Relaxed structures: Fm-3m LiI(110) on Pnma CaSnO3(010)

4 cells of LiI(110) on 3 of CaSnO3(010), with [001] along [100]; the film is strained by −2.1% and −4.8% in the plane and +2.5% along its normal. The learned potential PET-MAD placed the film on the substrate, for up to three pairs of terminations. DFT then relaxed up to 6 Å on each side of the interface, with the rest of the substrate held and the rest of the film rigid, and the same atoms of each slab alone.

The interface (30 Ca, 36 I, 36 Li, 90 O and 30 Sn atoms), relaxed in r2SCAN+rVV10:
222
Lattice="0 5.6828 0 -16.5303 0 0 0 0 51.84" pbc="T T F"
O -13.304 2.615 6.782
O -7.794 2.615 6.782
O -2.284 2.615 6.782
O -11.492 5.455 6.784
O -5.982 5.455 6.784
O -0.472 5.455 6.784
Ca -13.647 0.353 6.972
Ca -8.137 0.353 6.972
Ca -2.627 0.353 6.972
Ca -11.146 3.196 6.972
Ca -5.636 3.196 6.972
Ca -0.126 3.196 6.972
O -15.492 1.751 8.348
O -9.982 1.751 8.348
O -4.472 1.751 8.348
O -14.812 4.591 8.349
O -9.302 4.591 8.349
O -3.792 4.591 8.349
Sn -16.512 0.011 8.74
Sn -11.002 0.011 8.74
Sn -5.492 0.011 8.74
Sn -13.792 2.852 8.739
Sn -8.282 2.852 8.739
Sn -2.772 2.852 8.739
O -12.726 1.102 9.161
O -7.216 1.102 9.161
O -1.706 1.102 9.161
O -12.067 3.944 9.161
O -6.557 3.944 9.161
O -1.047 3.944 9.161
O -15.959 0.222 10.715
O -10.449 0.222 10.715
O -4.939 0.222 10.715
Ca -11.091 2.531 10.728
Ca -5.581 2.531 10.728
Ca -0.071 2.531 10.728
O -14.346 3.063 10.714
O -8.836 3.063 10.714
O -3.326 3.063 10.714
Ca -13.705 5.372 10.728
Ca -8.195 5.372 10.728
Ca -2.684 5.372 10.728
O -12.689 1.141 12.257
O -7.178 1.141 12.257
O -1.668 1.141 12.257
O -12.107 3.982 12.257
O -6.597 3.982 12.257
O -1.087 3.982 12.257
Sn -11.02 0 12.683
Sn -5.51 0 12.683
Sn 0 0 12.683
Sn -13.775 2.841 12.683
Sn -8.265 2.841 12.683
Sn -2.755 2.841 12.683
O -15.444 1.7 13.108
O -9.934 1.7 13.108
O -4.423 1.7 13.108
O -14.862 4.542 13.108
O -9.352 4.542 13.108
O -3.842 4.542 13.108
Ca -13.853 0.306 14.654
Ca -8.342 0.306 14.654
Ca -2.832 0.306 14.654
O -13.206 2.624 14.654
O -7.695 2.624 14.654
O -2.185 2.624 14.654
Ca -16.453 3.147 14.654
Ca -10.943 3.147 14.654
Ca -5.433 3.147 14.654
O -11.59 5.465 14.654
O -6.08 5.465 14.654
O -0.57 5.465 14.654
O -15.444 1.7 16.2
O -9.934 1.7 16.2
O -4.423 1.7 16.2
O -14.862 4.542 16.2
O -9.352 4.542 16.2
O -3.842 4.542 16.2
Sn -11.02 0 16.625
Sn -5.51 0 16.625
Sn 0 0 16.625
Sn -13.775 2.841 16.625
Sn -8.265 2.841 16.625
Sn -2.755 2.841 16.625
O -12.689 1.141 17.051
O -7.178 1.141 17.051
O -1.668 1.141 17.051
O -12.107 3.982 17.051
O -6.597 3.982 17.051
O -1.087 3.982 17.051
O -15.961 0.218 18.597
O -10.45 0.218 18.597
O -4.94 0.218 18.597
Ca -11.098 2.535 18.597
Ca -5.588 2.535 18.597
Ca -0.077 2.535 18.597
O -14.345 3.059 18.597
O -8.835 3.059 18.597
O -3.325 3.059 18.597
Ca -13.698 5.377 18.597
Ca -8.188 5.377 18.597
Ca -2.678 5.377 18.597
O -7.166 1.143 20.143
O -1.665 1.15 20.116
O -12.687 1.152 20.108
O -12.112 3.98 20.134
O -1.109 3.985 20.115
O -6.595 3.986 20.156
Sn -11.025 0.003 20.543
Sn -0.005 5.673 20.537
Sn -13.774 2.835 20.57
Sn -8.273 2.842 20.566
Sn -2.751 2.832 20.576
Sn -5.501 5.679 20.571
O -15.44 1.688 20.998
O -9.94 1.703 20.98
O -4.406 1.681 21.035
O -14.869 4.529 20.975
O -3.856 4.517 21.041
O -9.355 4.551 20.979
Ca -13.896 0.301 22.519
Ca -8.343 0.308 22.533
O -7.715 2.619 22.527
Ca -10.962 3.146 22.549
O -11.655 5.495 22.468
O -0.584 5.472 22.466
Ca -2.851 0.284 22.592
O -13.21 2.586 22.557
O -2.192 2.607 22.56
Ca -16.419 3.122 22.588
Ca -5.431 3.131 22.584
O -6.038 5.507 22.564
O -9.887 1.595 24.024
O -14.911 4.463 24.002
O -9.432 4.524 23.994
O -15.326 1.601 24.094
O -4.41 1.72 24.264
O -3.814 4.525 24.259
Sn -16.522 0.008 24.382
Sn -11.109 0.018 24.391
Sn -8.318 2.888 24.482
Sn -5.578 5.659 24.543
Sn -2.624 2.822 24.562
Sn -13.688 2.878 24.556
O -1.693 1.016 24.826
O -11.986 3.936 24.772
O -6.553 3.873 24.758
O -1.017 4.022 24.82
O -7.231 1.182 24.988
O -12.706 1.072 25.064
Li -5.622 2.544 25.679
Li -2.595 5.364 25.791
Li -7.896 0.436 26.644
Li -13.246 0.468 26.777
I -5.219 0.111 27.31
I -14.404 3.308 27.303
I -9.126 3.277 27.251
I -2.562 3.011 27.51
I -11.965 0.397 29.331
I -16.252 0.357 29.672
Li -12.07 3.233 29.889
I -7.915 0.397 30.044
Li -16.285 3.194 30.013
Li -7.903 3.237 30.216
Li -3.688 3.189 30.298
I -3.655 0.351 30.384
Li -14.07 0.375 31.375
I -14.059 3.215 31.893
I -10.066 3.232 32.008
Li -5.802 0.374 32.123
Li -1.464 0.364 32.08
Li -9.816 0.391 32.191
I -5.862 3.215 32.181
I -1.585 3.205 32.189
I -16.123 0.375 34.315
I -11.991 0.375 34.315
I -7.858 0.375 34.315
I -3.726 0.375 34.315
Li -16.123 3.217 34.315
Li -11.991 3.217 34.315
Li -7.858 3.217 34.315
Li -3.726 3.217 34.315
Li -14.057 0.375 36.478
Li -9.925 0.375 36.478
Li -5.792 0.375 36.478
Li -1.659 0.375 36.478
I -14.057 3.217 36.478
I -9.925 3.217 36.478
I -5.792 3.217 36.478
I -1.659 3.217 36.478
I -16.123 0.375 38.642
I -11.991 0.375 38.642
I -7.858 0.375 38.642
I -3.726 0.375 38.642
Li -16.123 3.217 38.642
Li -11.991 3.217 38.642
Li -7.858 3.217 38.642
Li -3.726 3.217 38.642
Li -14.055 0.385 40.665
Li -9.922 0.385 40.665
Li -5.79 0.385 40.665
Li -1.657 0.385 40.665
I -14.059 3.225 40.776
I -9.926 3.225 40.776
I -5.793 3.225 40.776
I -1.661 3.225 40.776
I -16.12 0.372 42.858
I -11.988 0.372 42.858
I -7.855 0.372 42.858
I -3.723 0.372 42.858
Li -16.113 3.216 43.209
Li -11.981 3.216 43.209
Li -7.848 3.216 43.209
Li -3.716 3.216 43.209
Li -14.056 0.374 44.691
Li -9.924 0.374 44.691
Li -5.791 0.374 44.691
Li -1.659 0.374 44.691
I -14.05 3.214 45.187
I -9.917 3.214 45.187
I -5.785 3.214 45.187
I -1.652 3.214 45.187

The strained slab of Fm-3m LiI(110) alone (36 I and 36 Li atoms), relaxed in r2SCAN+rVV10:
72
Lattice="0 5.6828 0 -16.5303 0 0 0 0 33.6" pbc="T T F"
I -3.828 0.382 7.061
Li -3.844 3.233 7.561
Li -2.034 0.39 9.247
I -13.939 3.223 9.152
I -1.637 3.228 9.209
I -6.001 3.227 9.259
Li -5.657 0.388 9.351
Li -14.011 0.383 9.659
Li -15.995 3.23 11.168
Li -3.685 3.231 11.332
I -16.183 0.388 11.384
I -11.921 0.374 11.409
I -7.911 0.382 11.357
I -3.762 0.387 11.449
Li -12.259 3.22 11.447
Li -7.713 3.225 11.588
Li -13.981 0.388 13.476
Li -9.878 0.389 13.488
Li -5.959 0.387 13.454
I -9.946 3.229 13.535
I -1.679 3.228 13.529
Li -1.665 0.389 13.619
I -14.109 3.223 13.552
I -5.775 3.227 13.585
I -16.136 0.383 15.667
I -12.003 0.383 15.667
I -7.87 0.383 15.667
I -3.738 0.383 15.667
Li -16.136 3.224 15.667
Li -12.003 3.224 15.667
Li -7.87 3.224 15.667
Li -3.738 3.224 15.667
Li -14.069 0.383 17.831
Li -9.937 0.383 17.831
Li -5.804 0.383 17.831
Li -1.672 0.383 17.831
I -14.069 3.224 17.831
I -9.937 3.224 17.831
I -5.804 3.224 17.831
I -1.672 3.224 17.831
I -16.136 0.383 19.994
I -12.003 0.383 19.994
I -7.87 0.383 19.994
I -3.738 0.383 19.994
Li -16.136 3.224 19.994
Li -12.003 3.224 19.994
Li -7.87 3.224 19.994
Li -3.738 3.224 19.994
Li -14.067 0.393 22.017
Li -9.934 0.393 22.017
Li -5.802 0.393 22.017
Li -1.669 0.393 22.017
I -14.071 3.233 22.128
I -9.938 3.233 22.128
I -5.805 3.233 22.128
I -1.673 3.233 22.128
I -16.133 0.38 24.21
I -12 0.38 24.21
I -7.867 0.38 24.21
I -3.735 0.38 24.21
Li -16.126 3.224 24.562
Li -11.993 3.224 24.562
Li -7.861 3.224 24.562
Li -3.728 3.224 24.562
Li -14.068 0.382 26.044
Li -9.936 0.382 26.044
Li -5.803 0.382 26.044
Li -1.671 0.382 26.044
I -14.062 3.222 26.539
I -9.929 3.222 26.539
I -5.797 3.222 26.539
I -1.664 3.222 26.539

The interface (30 Ca, 36 I, 36 Li, 90 O and 30 Sn atoms), relaxed in r2SCAN+rVV10:
222
Lattice="0 5.6828 0 -16.5303 0 0 0 0 51.2" pbc="T T F"
O -12.762 1.106 6.507
O -7.252 1.106 6.507
O -1.742 1.106 6.507
O -12.035 3.949 6.506
O -6.525 3.949 6.506
O -1.015 3.949 6.506
Sn -11.111 0.029 6.918
Sn -5.601 0.029 6.918
Sn -0.091 0.029 6.918
Sn -13.683 2.871 6.918
Sn -8.173 2.871 6.918
Sn -2.663 2.871 6.918
O -15.357 1.613 7.256
O -9.847 1.613 7.256
O -4.337 1.613 7.256
O -14.948 4.454 7.257
O -9.438 4.454 7.257
O -3.928 4.454 7.257
Ca -13.877 0.288 8.789
Ca -8.367 0.288 8.789
Ca -2.856 0.288 8.789
Ca -16.429 3.129 8.789
Ca -10.919 3.129 8.789
Ca -5.409 3.129 8.789
O -13.198 2.624 8.872
O -7.688 2.624 8.872
O -2.178 2.624 8.872
O -11.598 5.465 8.873
O -6.087 5.465 8.873
O -0.577 5.465 8.873
O -15.44 1.69 10.376
O -9.93 1.69 10.376
O -4.42 1.69 10.376
O -14.867 4.531 10.377
O -9.357 4.531 10.377
O -3.847 4.531 10.377
Sn -13.776 2.835 10.83
Sn -8.265 2.835 10.83
Sn -2.755 2.835 10.83
Sn -11.02 5.676 10.831
Sn -5.51 5.676 10.831
Sn 0 5.676 10.831
O -12.689 1.141 11.254
O -7.178 1.141 11.254
O -1.668 1.141 11.254
O -12.107 3.982 11.254
O -6.597 3.982 11.254
O -1.087 3.982 11.254
O -15.961 0.218 12.8
O -10.45 0.218 12.8
O -4.94 0.218 12.8
Ca -11.098 2.535 12.8
Ca -5.588 2.535 12.8
Ca -0.077 2.535 12.8
O -14.345 3.059 12.8
O -8.835 3.059 12.8
O -3.325 3.059 12.8
Ca -13.698 5.377 12.8
Ca -8.188 5.377 12.8
Ca -2.678 5.377 12.8
O -12.689 1.141 14.345
O -7.178 1.141 14.345
O -1.668 1.141 14.345
O -12.107 3.982 14.345
O -6.597 3.982 14.345
O -1.087 3.982 14.345
Sn -11.02 0 14.771
Sn -5.51 0 14.771
Sn 0 0 14.771
Sn -13.775 2.841 14.771
Sn -8.265 2.841 14.771
Sn -2.755 2.841 14.771
O -15.444 1.7 15.197
O -9.934 1.7 15.197
O -4.423 1.7 15.197
O -14.862 4.542 15.197
O -9.352 4.542 15.197
O -3.842 4.542 15.197
Ca -13.853 0.306 16.742
Ca -8.342 0.306 16.742
Ca -2.832 0.306 16.742
O -13.206 2.624 16.742
O -7.695 2.624 16.742
O -2.185 2.624 16.742
Ca -16.453 3.147 16.742
Ca -10.943 3.147 16.742
Ca -5.433 3.147 16.742
O -11.59 5.465 16.742
O -6.08 5.465 16.742
O -0.57 5.465 16.742
O -15.444 1.7 18.288
O -9.934 1.7 18.288
O -4.423 1.7 18.288
O -14.862 4.542 18.288
O -9.352 4.542 18.288
O -3.842 4.542 18.288
Sn -11.02 0 18.714
Sn -5.51 0 18.714
Sn 0 0 18.714
Sn -13.775 2.841 18.714
Sn -8.265 2.841 18.714
Sn -2.755 2.841 18.714
O -12.689 1.141 19.139
O -7.178 1.141 19.139
O -1.668 1.141 19.139
O -12.107 3.982 19.139
O -6.597 3.982 19.139
O -1.087 3.982 19.139
O -15.966 0.218 20.68
O -10.436 0.227 20.676
O -4.93 0.224 20.686
Ca -11.09 2.534 20.663
Ca -5.589 2.53 20.652
Ca -0.062 2.539 20.673
O -14.342 3.068 20.678
O -8.833 3.058 20.676
O -3.33 3.067 20.684
Ca -13.701 5.365 20.666
Ca -8.192 5.359 20.664
Ca -2.674 5.368 20.665
O -12.71 1.111 22.192
O -7.206 1.129 22.197
O -1.714 1.121 22.228
O -12.073 3.945 22.221
O -6.56 3.924 22.221
O -1.062 3.95 22.242
Sn -16.514 0.032 22.65
Sn -11.002 0.015 22.636
Sn -5.506 0.018 22.645
Sn -13.767 2.836 22.659
Sn -8.266 2.836 22.665
Sn -2.757 2.846 22.665
O -15.485 1.761 23.02
O -9.305 4.552 23.028
O -9.945 1.738 23.087
O -4.417 1.715 23.111
O -3.817 4.547 23.089
O -14.83 4.565 23.073
Ca -8.206 0.296 24.41
Ca -2.672 0.326 24.442
Ca -5.572 3.246 24.425
Ca -0.015 3.254 24.411
Ca -13.639 0.313 24.462
Ca -11.128 3.233 24.469
O -6.08 5.447 24.525
O -13.277 2.564 24.619
O -11.49 5.462 24.551
O -0.505 5.498 24.566
O -7.756 2.577 24.688
O -2.237 2.618 24.68
Li -2.571 3.094 26.376
Li -7.906 2.654 26.503
I -4.428 4.768 27.198
I -8.87 5.004 27.331
I -0.329 4.281 27.545
I -12.954 4.819 27.497
Li -12.873 2.011 27.784
Li -0.344 1.347 28.115
I -6.646 1.984 29.372
Li -6.723 4.832 29.35
I -2.554 1.74 29.543
Li -2.707 4.577 29.532
Li -10.759 4.849 29.525
I -10.789 2 29.581
Li -14.792 4.603 29.725
I -14.841 1.776 29.766
Li -8.58 1.941 31.525
Li -4.763 1.867 31.594
I -4.601 4.705 31.691
I -0.458 4.671 31.726
I -8.691 4.78 31.689
Li -0.534 1.837 31.835
Li -12.676 1.871 31.813
I -12.814 4.711 31.79
I -14.903 1.874 33.89
I -10.77 1.874 33.89
I -6.638 1.874 33.89
I -2.505 1.874 33.89
Li -14.903 4.715 33.89
Li -10.77 4.715 33.89
Li -6.638 4.715 33.89
Li -2.505 4.715 33.89
Li -12.836 1.874 36.054
Li -8.704 1.874 36.054
Li -4.571 1.874 36.054
Li -0.439 1.874 36.054
I -12.836 4.715 36.054
I -8.704 4.715 36.054
I -4.571 4.715 36.054
I -0.439 4.715 36.054
I -14.903 1.874 38.218
I -10.77 1.874 38.218
I -6.638 1.874 38.218
I -2.505 1.874 38.218
Li -14.903 4.715 38.218
Li -10.77 4.715 38.218
Li -6.638 4.715 38.218
Li -2.505 4.715 38.218
Li -12.834 1.884 40.241
Li -8.701 1.884 40.241
Li -4.569 1.884 40.241
Li -0.436 1.884 40.241
I -12.838 4.724 40.352
I -8.705 4.724 40.352
I -4.573 4.724 40.352
I -0.44 4.724 40.352
I -14.9 1.871 42.434
I -10.767 1.871 42.434
I -6.635 1.871 42.434
I -2.502 1.871 42.434
Li -14.893 4.714 42.785
Li -10.76 4.714 42.785
Li -6.628 4.714 42.785
Li -2.495 4.714 42.785
Li -12.835 1.872 44.267
Li -8.703 1.872 44.267
Li -4.57 1.872 44.267
Li -0.438 1.872 44.267
I -12.829 4.713 44.763
I -8.696 4.713 44.763
I -4.564 4.713 44.763
I -0.431 4.713 44.763
